Relaxed point defects in Zr2N2Se (P63/mmc)

Each is one defect in a periodic cell, named by the atoms that it adds and removes. Nearby atoms may have rearranged, and its site needn't be the most stable one. Unless it was free, the lattice is the bulk crystal's, which may come from another functional.

One N vacancy (N63Se32Zr64, charge +2, atomic moments summing to 0.5 μB), relaxed in r2SCAN:
159
Lattice="0 0 13.2591 14.6113 0 0 7.3057 12.6538 0" pbc="T T T"
N 1.824 1.057 0.854
N 5.47 1.058 0.861
N 9.142 1.058 0.861
N 12.789 1.057 0.854
N 3.655 4.219 0.855
N 7.307 4.215 0.866
N 10.958 4.219 0.855
N 14.612 4.214 0.854
N 5.478 7.383 0.866
N 9.135 7.383 0.866
N 12.788 7.371 0.861
N 16.437 7.371 0.861
N 7.306 10.544 0.855
N 14.612 10.545 0.856
N 10.951 10.552 0.861
N 18.272 10.552 0.861
Zr 3.654 2.111 1.282
Zr 7.306 2.109 1.296
Zr 10.958 2.111 1.281
Zr 14.612 2.108 1.267
Zr 5.482 5.273 1.299
Zr 9.131 5.273 1.299
Zr 12.782 5.271 1.282
Zr 16.441 5.271 1.281
Zr 7.306 8.433 1.299
Zr 10.958 8.435 1.296
Zr 14.612 8.435 1.287
Zr 18.266 8.434 1.296
Zr 9.13 11.597 1.282
Zr 12.786 11.598 1.287
Zr 16.438 11.598 1.287
Zr 20.093 11.597 1.282
Se 3.619 0.02 3.331
Se 7.307 0.001 3.293
Se 10.994 0.02 3.332
Se 1.841 3.17 3.289
Se 5.466 3.163 3.31
Se 9.149 3.163 3.31
Se 12.771 3.171 3.289
Se 3.647 6.312 3.309
Se 7.307 6.327 3.301
Se 10.967 6.313 3.309
Se 14.612 6.286 3.331
Se 5.488 9.503 3.309
Se 9.125 9.504 3.309
Se 12.785 9.49 3.292
Se 16.44 9.489 3.293
Se 7.306 12.638 3.289
Zr 14.612 2.108 5.12
Zr 3.645 2.111 5.33
Zr 7.307 2.116 5.3
Zr 10.969 2.111 5.329
Zr 5.48 5.272 5.311
Zr 9.134 5.272 5.311
Zr 12.787 5.262 5.329
Zr 16.437 5.262 5.33
Zr 7.307 8.436 5.311
Zr 10.954 8.432 5.3
Zr 14.612 8.433 5.301
Zr 18.271 8.431 5.3
Zr 9.126 11.605 5.33
Zr 12.785 11.599 5.3
Zr 16.44 11.599 5.3
Zr 20.099 11.605 5.33
N 5.477 1.061 5.734
N 9.139 1.061 5.735
N 7.307 4.228 5.742
N 5.489 7.377 5.742
N 9.126 7.377 5.742
N 12.783 7.375 5.734
N 16.443 7.374 5.735
N 10.952 10.546 5.735
N 14.613 10.544 5.728
N 18.273 10.545 5.735
N 3.639 4.208 5.759
N 10.975 4.209 5.759
N 7.307 10.564 5.759
N 1.713 1.121 5.852
N 12.902 1.12 5.852
N 14.612 4.085 5.852
N 3.678 2.088 7.495
N 7.307 2.114 7.479
N 10.935 2.088 7.496
N 5.471 5.267 7.49
N 9.141 5.267 7.49
N 12.791 5.304 7.495
N 16.433 5.304 7.495
N 7.306 8.446 7.49
N 10.955 8.434 7.48
N 14.612 8.441 7.478
N 18.269 8.433 7.48
N 9.163 11.588 7.496
N 12.79 11.596 7.478
N 16.433 11.596 7.478
N 20.06 11.588 7.496
Zr 5.507 1.045 7.915
Zr 9.107 1.045 7.915
Zr 3.657 4.221 7.931
Zr 7.307 4.222 7.92
Zr 10.956 4.221 7.931
Zr 5.483 7.381 7.92
Zr 9.13 7.381 7.92
Zr 12.781 7.409 7.915
Zr 16.444 7.409 7.915
Zr 7.307 10.541 7.932
Zr 10.98 10.527 7.915
Zr 14.612 10.545 7.908
Zr 18.243 10.527 7.916
Zr 1.943 0.989 7.975
Zr 12.67 0.988 7.974
Zr 14.612 4.352 7.975
Se 14.613 0.057 9.831
Se 12.835 3.135 9.831
Se 16.39 3.135 9.829
Se 7.306 0.001 9.93
Se 5.477 3.16 9.929
Se 9.137 3.16 9.929
Se 7.307 6.327 9.928
Se 10.965 6.324 9.93
Se 18.261 6.325 9.93
Se 14.614 6.351 9.932
Se 9.134 9.496 9.931
Se 12.785 9.49 9.929
Se 16.44 9.49 9.929
Se 20.092 9.497 9.93
Se 10.98 12.642 9.932
Se 18.245 12.642 9.932
Zr 1.831 1.054 11.946
Zr 5.485 1.057 11.944
Zr 9.129 1.058 11.944
Zr 12.783 1.054 11.946
Zr 3.67 4.227 11.945
Zr 7.307 4.22 11.946
Zr 10.945 4.227 11.945
Zr 14.613 4.221 11.946
Zr 5.482 7.382 11.946
Zr 9.133 7.382 11.946
Zr 12.782 7.384 11.944
Zr 16.444 7.384 11.944
Zr 7.307 10.529 11.945
Zr 10.96 10.541 11.944
Zr 14.613 10.545 11.939
Zr 18.266 10.541 11.944
N 14.613 2.109 12.349
N 3.642 2.115 12.354
N 7.307 2.107 12.377
N 10.971 2.115 12.354
N 5.483 5.274 12.377
N 9.131 5.273 12.377
N 12.786 5.258 12.354
N 16.439 5.258 12.354
N 7.307 8.433 12.377
N 10.962 8.437 12.377
N 14.613 8.433 12.37
N 18.264 8.437 12.377
N 9.122 11.606 12.354
N 12.784 11.6 12.37
N 16.441 11.6 12.37
N 20.103 11.606 12.354

One Se vacancy (N64Se31Zr64, charge +2), relaxed in r2SCAN:
159
Lattice="0 0 13.2591 14.6113 0 0 7.3057 12.6538 0" pbc="T T T"
N 14.617 4.255 0.846
N 10.995 10.528 0.846
N 18.238 10.528 0.845
N 1.762 1.015 0.91
N 12.86 1.015 0.91
N 5.471 1.059 0.88
N 9.151 1.06 0.88
N 3.655 4.206 0.88
N 7.311 4.218 0.877
N 10.966 4.206 0.88
N 5.495 7.391 0.88
N 9.127 7.391 0.88
N 12.789 7.382 0.872
N 16.445 7.382 0.872
N 14.617 10.547 0.872
N 7.311 10.626 0.91
Zr 14.616 2.176 1.215
Zr 9.195 11.566 1.215
Zr 20.038 11.567 1.215
Zr 3.647 2.102 1.318
Zr 7.311 2.111 1.306
Zr 10.975 2.103 1.318
Zr 5.486 5.271 1.306
Zr 9.135 5.271 1.306
Zr 12.785 5.282 1.302
Zr 16.449 5.282 1.301
Zr 7.311 8.449 1.318
Zr 10.969 8.426 1.301
Zr 14.617 8.436 1.301
Zr 18.265 8.427 1.301
Zr 12.801 11.6 1.3
Zr 16.432 11.6 1.301
Se 7.311 0.003 3.315
Se 12.831 3.113 3.314
Se 16.401 3.112 3.315
Se 5.478 3.159 3.315
Se 9.145 3.159 3.315
Se 3.662 6.325 3.314
Se 7.312 6.336 3.315
Se 10.961 6.327 3.315
Se 14.617 6.321 3.315
Se 12.785 9.495 3.315
Se 16.449 9.494 3.315
Se 9.113 9.554 3.315
Se 20.119 9.553 3.314
Se 10.896 12.644 3.314
Se 18.336 12.644 3.314
Zr 3.648 2.103 5.312
Zr 7.312 2.111 5.323
Zr 10.976 2.103 5.311
Zr 5.487 5.271 5.323
Zr 9.137 5.272 5.324
Zr 12.785 5.282 5.328
Zr 16.45 5.282 5.328
Zr 7.312 8.449 5.311
Zr 10.97 8.427 5.328
Zr 14.618 8.436 5.328
Zr 18.266 8.427 5.328
Zr 12.802 11.6 5.329
Zr 16.434 11.6 5.328
Zr 14.617 2.176 5.414
Zr 9.196 11.567 5.414
Zr 20.039 11.566 5.414
N 1.763 1.015 5.719
N 12.86 1.015 5.719
N 5.473 1.059 5.749
N 9.152 1.06 5.749
N 3.657 4.206 5.749
N 10.967 4.206 5.749
N 5.496 7.391 5.749
N 9.128 7.391 5.749
N 7.312 10.626 5.719
N 7.312 4.219 5.752
N 14.618 4.255 5.783
N 12.79 7.382 5.757
N 16.446 7.382 5.757
N 10.996 10.528 5.784
N 14.618 10.547 5.757
N 18.239 10.528 5.783
N 3.622 2.089 7.484
N 7.311 2.107 7.497
N 11 2.089 7.484
N 14.617 2.137 7.533
N 5.483 5.274 7.497
N 9.139 5.274 7.498
N 12.78 5.276 7.508
N 16.454 5.276 7.508
N 10.961 8.426 7.508
N 14.617 8.436 7.504
N 18.272 8.426 7.508
N 7.311 8.478 7.484
N 9.161 11.586 7.534
N 12.799 11.607 7.508
N 16.435 11.608 7.508
N 20.072 11.587 7.533
Zr 1.828 1.054 7.949
Zr 5.481 1.057 7.929
Zr 9.141 1.057 7.929
Zr 12.795 1.054 7.949
Zr 3.658 4.215 7.929
Zr 7.311 4.219 7.931
Zr 10.965 4.215 7.929
Zr 5.488 7.385 7.929
Zr 9.134 7.385 7.929
Zr 12.788 7.381 7.937
Zr 16.446 7.381 7.937
Zr 14.617 10.549 7.937
Zr 7.311 10.551 7.949
Zr 14.617 4.252 7.962
Zr 10.993 10.53 7.963
Zr 18.242 10.53 7.962
Se 0.007 0.002 9.944
Se 3.663 0.006 9.944
Se 7.313 0.01 9.944
Se 10.962 0.006 9.944
Se 1.839 3.165 9.944
Se 5.475 3.157 9.944
Se 9.149 3.157 9.944
Se 12.786 3.165 9.944
Se 3.668 6.323 9.944
Se 7.312 6.341 9.944
Se 10.957 6.324 9.944
Se 14.618 6.338 9.944
Se 5.489 9.487 9.944
Se 9.136 9.486 9.944
Se 12.801 9.485 9.944
Se 16.436 9.486 9.944
Zr 1.829 1.054 11.94
Zr 12.795 1.054 11.939
Zr 14.618 4.252 11.926
Zr 10.993 10.53 11.926
Zr 18.242 10.53 11.926
Zr 7.312 10.551 11.939
Zr 5.482 1.057 11.959
Zr 9.142 1.058 11.959
Zr 3.658 4.215 11.959
Zr 7.312 4.22 11.957
Zr 10.965 4.216 11.959
Zr 5.489 7.385 11.959
Zr 9.135 7.386 11.959
Zr 12.788 7.381 11.951
Zr 16.447 7.381 11.951
Zr 14.618 10.549 11.951
N 3.623 2.089 12.404
N 7.312 2.107 12.391
N 11 2.089 12.404
N 14.617 2.137 12.355
N 5.483 5.274 12.391
N 9.14 5.274 12.391
N 12.781 5.277 12.38
N 16.454 5.276 12.38
N 10.962 8.426 12.38
N 14.618 8.436 12.385
N 18.273 8.426 12.38
N 7.311 8.478 12.404
N 9.162 11.586 12.355
N 12.799 11.607 12.38
N 16.435 11.608 12.38
N 20.073 11.586 12.355
